Relaxed structures: P212121 KAs(001) on Pm-3m BaZrO3(100)

2 cells of KAs(001) on 5 of BaZrO3(100), with [1-10] along [012]; the film is strained by +3.6% and +0.0% in the plane and −1.3% along its normal. The learned potential PET-MAD placed the film on the substrate, for up to three pairs of terminations. DFT then relaxed up to 6 Å on each side of the interface, with the rest of the substrate held and the rest of the film rigid, and the same atoms of each slab alone.

The interface (32 As, 25 Ba, 32 K, 75 O and 25 Zr atoms), relaxed in r2SCAN+rVV10:
189
Lattice="4.1947 8.3894 0 -8.3894 4.1947 0 0 0 56" pbc="T T F"
O -2.106 2.092 6.929
O -6.301 6.287 6.929
O -2.106 6.287 6.929
O 2.089 6.287 6.929
O -2.106 10.481 6.929
Ba -8.383 4.197 7.079
Ba -4.188 4.197 7.079
Ba 0.007 4.197 7.079
Ba -4.188 8.392 7.079
Ba 0.007 8.392 7.079
Zr -2.097 2.097 8.97
O -0.001 2.091 8.996
O -6.294 4.192 8.996
O -2.1 4.192 8.996
O 2.095 4.192 8.996
Zr -6.291 6.291 8.97
O -4.196 6.285 8.996
Zr -2.097 6.291 8.97
O -0.001 6.285 8.996
Zr 2.098 6.291 8.97
O -2.1 8.387 8.996
O 2.095 8.387 8.996
O -4.196 10.48 8.996
Zr -2.097 10.486 8.97
O -0.001 10.48 8.996
Ba 0 -0.001 11.144
O -2.098 2.096 11.121
Ba -4.195 4.194 11.144
Ba 0 4.194 11.144
O -6.293 6.29 11.121
O -2.098 6.29 11.121
O 2.097 6.29 11.121
Ba -4.194 8.389 11.144
Ba 0 8.389 11.144
O -2.098 10.485 11.121
O -4.195 2.097 13.211
Zr -2.097 2.097 13.211
O 0 2.097 13.211
O -6.292 4.195 13.211
O -2.097 4.195 13.211
O 2.097 4.195 13.211
Zr -6.292 6.292 13.211
O -4.195 6.292 13.211
Zr -2.097 6.292 13.211
O 0 6.292 13.211
Zr 2.097 6.292 13.211
O -2.097 8.389 13.211
O 2.097 8.389 13.211
O -4.195 10.487 13.211
Zr -2.097 10.487 13.211
Ba 0 0 15.308
O -2.097 2.097 15.308
Ba -4.195 4.195 15.308
Ba 0 4.195 15.308
O -6.292 6.292 15.308
O -2.097 6.292 15.308
O 2.097 6.292 15.308
Ba -4.195 8.389 15.308
Ba 0 8.389 15.308
O -2.097 10.487 15.308
O -4.195 2.097 17.405
Zr -2.097 2.097 17.405
O 0 2.097 17.405
O -6.292 4.195 17.405
O -2.097 4.195 17.405
O 2.097 4.195 17.405
Zr -6.292 6.292 17.405
O -4.195 6.292 17.405
Zr -2.097 6.292 17.405
O 0 6.292 17.405
Zr 2.097 6.292 17.405
O -2.097 8.389 17.405
O 2.097 8.389 17.405
O -4.195 10.487 17.405
Zr -2.097 10.487 17.405
Ba 0 0 19.503
O -2.097 2.097 19.503
Ba -4.195 4.195 19.503
Ba 0 4.195 19.503
O -6.292 6.292 19.503
O -2.097 6.292 19.503
O 2.097 6.292 19.503
Ba -4.195 8.389 19.503
Ba 0 8.389 19.503
O -2.097 10.487 19.503
O -2.109 4.198 21.533
O -4.198 10.493 21.543
Zr -2.091 2.107 21.597
O 0.002 2.081 21.561
O -6.266 4.193 21.595
O 2.09 4.194 21.576
Zr -6.297 6.298 21.599
O -4.195 6.309 21.606
Zr -2.097 6.283 21.584
O -0.001 6.296 21.607
Zr 2.102 6.292 21.595
O -2.094 8.381 21.605
O 2.087 8.394 21.63
Zr -2.102 10.482 21.57
O -0.002 10.474 21.627
O -2.014 2.225 23.701
Ba -8.352 4.217 23.718
Ba -4.212 4.219 23.709
O -2.104 6.186 23.72
O 2.137 6.227 23.706
O -6.335 6.322 23.723
Ba -4.239 8.382 23.731
Ba 0.006 8.368 23.712
O -2.213 10.477 23.668
Ba 0.028 4.189 23.767
O 2.202 8.399 25.439
O -4.212 2.15 25.48
O -2.161 8.363 25.643
Zr -2.082 10.446 25.64
Zr -2.106 2.065 25.722
O -6.281 4.17 25.729
O -0.004 6.222 25.678
O -4.196 6.28 25.694
Zr -2.102 6.285 25.719
Zr 2.086 6.362 25.737
Zr -6.279 6.328 25.811
O -6.267 8.434 25.793
O -4.184 10.511 25.824
O -0.005 2.116 25.865
O -2.105 4.174 25.956
K -4.282 3.911 27.545
K -8.165 4.203 27.681
K -4.07 8.63 27.684
K 0.003 4.439 27.878
As 0.623 8.831 27.995
As -5.939 6.367 28.724
As 1.972 7.227 29.158
As -1.34 9.752 29.297
As -3.274 6.037 29.416
As 0.473 2.078 30.213
K -2.683 2.509 30.455
As -2.339 7.862 30.597
K -5.499 8.808 30.838
As 3.682 8.323 30.888
K -5.503 4.671 31.544
K 0.543 7.891 31.998
K -0.52 3.921 32.813
K -2.617 10.213 32.813
As -3.731 3.028 33.952
As 2.561 5.126 33.952
K -2.931 6.277 34.318
K 3.361 8.374 34.318
As -5.759 4.12 34.892
As 0.533 6.218 34.892
As -1.857 2.86 35.615
As -3.955 9.152 35.615
K -6.672 7.017 36.195
K -0.38 9.115 36.195
As -0.852 4.947 36.555
As -2.95 11.239 36.555
K -4.068 4.074 37.706
K 2.224 6.171 37.706
K -0.869 1.649 38.507
K -2.966 7.941 38.507
As -6.048 6.738 39.655
As 0.244 8.835 39.655
K -6.846 3.487 40.013
K -0.554 5.585 40.013
As -4.025 5.644 40.595
As 2.267 7.742 40.595
As 0.465 2.721 41.317
As -1.633 9.013 41.317
K -3.098 2.742 41.897
K -5.195 9.034 41.897
As -0.522 0.625 42.248
As -2.619 6.917 42.248
K -5.707 5.682 43.404
K 0.585 7.779 43.404
K -0.565 3.886 44.22
K -2.662 10.178 44.22
As -3.72 3.008 45.369
As -5.817 9.3 45.369
K -2.966 6.259 45.746
K 3.326 8.357 45.746
As -5.787 4.1 46.254
As 0.505 6.198 46.254
As -1.893 2.827 47.081
As -3.99 9.119 47.081
K -6.911 6.954 47.497
K -0.619 9.051 47.497
As -0.846 4.962 47.938
As -2.944 11.255 47.938
K -4.016 4.243 48.994
K 2.277 6.34 48.994

The strained slab of P212121 KAs(001) alone (32 As and 32 K atoms), relaxed in r2SCAN+rVV10:
64
Lattice="4.1947 8.3894 0 -8.3894 4.1947 0 0 0 35.84" pbc="T T F"
K -1.048 1.761 7.067
K -3.145 8.051 7.066
As -6.089 6.715 8.081
As 0.203 8.813 8.08
K -6.623 3.553 8.533
K -0.33 5.651 8.535
As -3.975 5.619 8.93
As 2.316 7.717 8.93
As 0.472 2.696 9.764
As -1.626 8.989 9.762
K -3.074 2.731 10.305
K -5.174 9.023 10.308
As -0.518 0.568 10.643
As -2.616 6.86 10.643
K -5.67 5.688 11.803
K 0.621 7.796 11.808
K -0.537 3.928 12.625
K -2.634 10.22 12.625
As -3.748 3.036 13.764
As 2.544 5.133 13.764
K -2.948 6.285 14.13
K 3.344 8.382 14.13
As -5.776 4.128 14.704
As 0.517 6.225 14.704
As -1.874 2.868 15.427
As -3.972 9.16 15.427
K -6.689 7.025 16.007
K -0.397 9.122 16.007
As -0.869 4.955 16.366
As -2.967 11.247 16.366
K -4.085 4.082 17.518
K 2.207 6.179 17.518
K -0.886 1.656 18.318
K -2.983 7.948 18.318
As -6.065 6.746 19.467
As 0.227 8.843 19.467
K -6.863 3.495 19.825
K -0.571 5.592 19.825
As -4.042 5.652 20.407
As 2.25 7.749 20.407
As 0.448 2.728 21.129
As -1.65 9.021 21.129
K -3.115 2.749 21.708
K -5.212 9.041 21.708
As -0.539 0.633 22.059
As -2.636 6.925 22.059
K -5.724 5.689 23.216
K 0.568 7.787 23.216
K -0.582 3.893 24.032
K -2.679 10.186 24.032
As -3.737 3.016 25.181
As 2.555 5.113 25.181
K -2.983 6.267 25.558
K 3.309 8.364 25.558
As -5.804 4.108 26.066
As 0.488 6.205 26.066
As -1.91 2.835 26.893
As -4.007 9.127 26.893
K -6.928 6.961 27.309
K -0.636 9.059 27.309
As -0.863 4.97 27.75
As -2.961 11.262 27.75
K -4.033 4.25 28.805
K 2.26 6.348 28.805

The interface (32 As, 25 Ba, 32 K, 75 O and 25 Zr atoms), relaxed in r2SCAN+rVV10:
189
Lattice="4.1947 8.3894 0 -8.3894 4.1947 0 0 0 56" pbc="T T F"
O 0.002 2.095 6.728
O -6.289 4.192 6.729
O -2.094 4.192 6.729
O -4.192 6.289 6.728
O 0.002 6.289 6.728
O -6.289 8.387 6.729
O -2.094 8.387 6.729
O 2.101 8.387 6.729
O -4.192 10.484 6.728
O 0.002 10.484 6.728
Zr -2.099 2.093 6.756
Zr -6.294 6.288 6.756
Zr -2.099 6.288 6.756
Zr 2.096 6.288 6.756
Zr -2.099 10.483 6.756
O -2.095 2.096 8.738
Ba -4.197 4.192 8.663
Ba -0.002 4.192 8.663
O -6.29 6.29 8.738
O -2.095 6.29 8.738
O 2.1 6.291 8.738
Ba -4.197 8.387 8.663
Ba -0.002 8.387 8.663
Ba 4.193 8.387 8.663
O -2.095 10.485 8.738
O 0.001 2.095 10.849
O -4.193 6.289 10.849
O 0.001 6.289 10.849
O -4.193 10.484 10.849
O 0.001 10.484 10.849
Zr -2.1 2.096 10.858
O -6.289 4.194 10.851
O -2.094 4.194 10.851
Zr -6.294 6.291 10.858
Zr -2.1 6.291 10.858
Zr 2.095 6.291 10.858
O -6.289 8.388 10.851
O -2.094 8.388 10.851
O 2.1 8.388 10.851
Zr -2.1 10.486 10.858
Ba 0 0 12.934
O -2.097 2.097 12.934
Ba -4.195 4.195 12.934
Ba 0 4.195 12.934
O -6.292 6.292 12.934
O -2.097 6.292 12.934
O 2.097 6.292 12.934
Ba -4.195 8.389 12.934
Ba 0 8.389 12.934
O -2.097 10.487 12.934
O -4.195 2.097 15.031
Zr -2.097 2.097 15.031
O 0 2.097 15.031
O -6.292 4.195 15.031
O -2.097 4.195 15.031
O 2.097 4.195 15.031
Zr -6.292 6.292 15.031
O -4.195 6.292 15.031
Zr -2.097 6.292 15.031
O 0 6.292 15.031
Zr 2.097 6.292 15.031
O -2.097 8.389 15.031
O 2.097 8.389 15.031
O -4.195 10.487 15.031
Zr -2.097 10.487 15.031
Ba 0 0 17.128
O -2.097 2.097 17.128
Ba -4.195 4.195 17.128
Ba 0 4.195 17.128
O -6.292 6.292 17.128
O -2.097 6.292 17.128
O 2.097 6.292 17.128
Ba -4.195 8.389 17.128
Ba 0 8.389 17.128
O -2.097 10.487 17.128
O -4.195 2.097 19.226
Zr -2.097 2.097 19.226
O 0 2.097 19.226
O -6.292 4.195 19.226
O -2.097 4.195 19.226
O 2.097 4.195 19.226
Zr -6.292 6.292 19.226
O -4.195 6.292 19.226
Zr -2.097 6.292 19.226
O 0 6.292 19.226
Zr 2.097 6.292 19.226
O -2.097 8.389 19.226
O 2.097 8.389 19.226
O -4.195 10.487 19.226
Zr -2.097 10.487 19.226
Ba -0.004 0.003 21.279
O -2.138 2.118 21.32
Ba -4.187 4.199 21.29
Ba -0.008 4.212 21.287
O -6.255 6.329 21.302
O 2.047 6.269 21.316
Ba -4.177 8.383 21.289
Ba -0.005 8.381 21.299
O -2.058 10.441 21.303
O -2.088 6.298 21.351
O 0.004 2.112 23.339
O -6.258 4.196 23.299
O -4.203 10.495 23.287
Zr -6.286 6.298 23.413
Zr 2.116 6.304 23.444
O 2.091 8.397 23.39
Zr -2.11 10.476 23.435
Zr -2.104 2.124 23.456
O -2.11 4.202 23.466
O -4.184 6.312 23.487
Zr -2.081 6.28 23.526
O 0.012 6.28 23.491
O -6.276 8.39 23.496
O -2.089 8.385 23.499
O -0.006 10.486 23.537
Ba -8.372 4.227 25.239
Ba -4.412 4.233 25.386
Ba 0.109 4.175 25.355
O -6.362 6.102 25.447
Ba -4.132 8.368 25.402
Ba 0.072 8.423 25.429
O -2.32 10.635 25.438
O -1.968 2.031 25.497
O 2.21 6.343 25.511
O -2.083 6.306 25.606
K -2.135 2.937 27.823
K 2.941 6.31 27.993
K -1.804 6.838 28.53
As -0.831 10.033 28.541
As 0.884 4.046 28.724
K -7.6 5.051 28.942
As -5.189 7.273 29.176
As 1.164 8.866 29.5
As -2.736 10.421 30.108
As -0.796 3.978 30.505
K -4.213 4.079 30.766
As -3.814 8.343 30.963
K 1.831 6.107 31.119
As -1.646 1.734 31.214
K -6.737 6.91 32.192
K -0.623 9.137 32.212
K -1.77 5.444 33.136
K -3.867 11.736 33.136
As -4.981 4.551 34.275
As 1.311 6.649 34.275
K -2.084 1.508 34.641
K -4.182 7.8 34.641
As -7.009 5.643 35.215
As -0.717 7.741 35.215
As -3.108 4.383 35.938
As 3.184 6.481 35.938
K 0.467 4.346 36.518
K -1.631 10.638 36.518
As -0.005 0.178 36.877
As -2.103 6.47 36.877
K -5.319 5.597 38.029
K 0.974 7.694 38.029
K -2.12 3.172 38.829
K -4.217 9.464 38.829
As 1.091 4.066 39.978
As -1.007 10.358 39.978
K 0.293 0.816 40.336
K -1.805 7.108 40.336
As -5.275 7.167 40.917
As 1.017 9.265 40.917
As -0.786 4.244 41.64
As -2.883 10.536 41.64
K -4.348 4.265 42.219
K 1.944 6.362 42.219
As -1.772 2.148 42.57
As -3.87 8.44 42.57
K 1.432 3.01 43.726
K -0.666 9.302 43.726
K -1.815 5.409 44.542
K -3.913 11.701 44.542
As -4.971 4.531 45.692
As 1.322 6.629 45.692
K -2.119 1.49 46.069
K -4.216 7.782 46.069
As -7.038 5.623 46.577
As -0.746 7.721 46.577
As -3.143 4.35 47.404
As 3.149 6.448 47.404
K 0.228 4.282 47.82
K -1.87 10.574 47.82
As 0 0.193 48.261
As -2.097 6.486 48.261
K -5.266 5.766 49.316
K 1.026 7.863 49.316
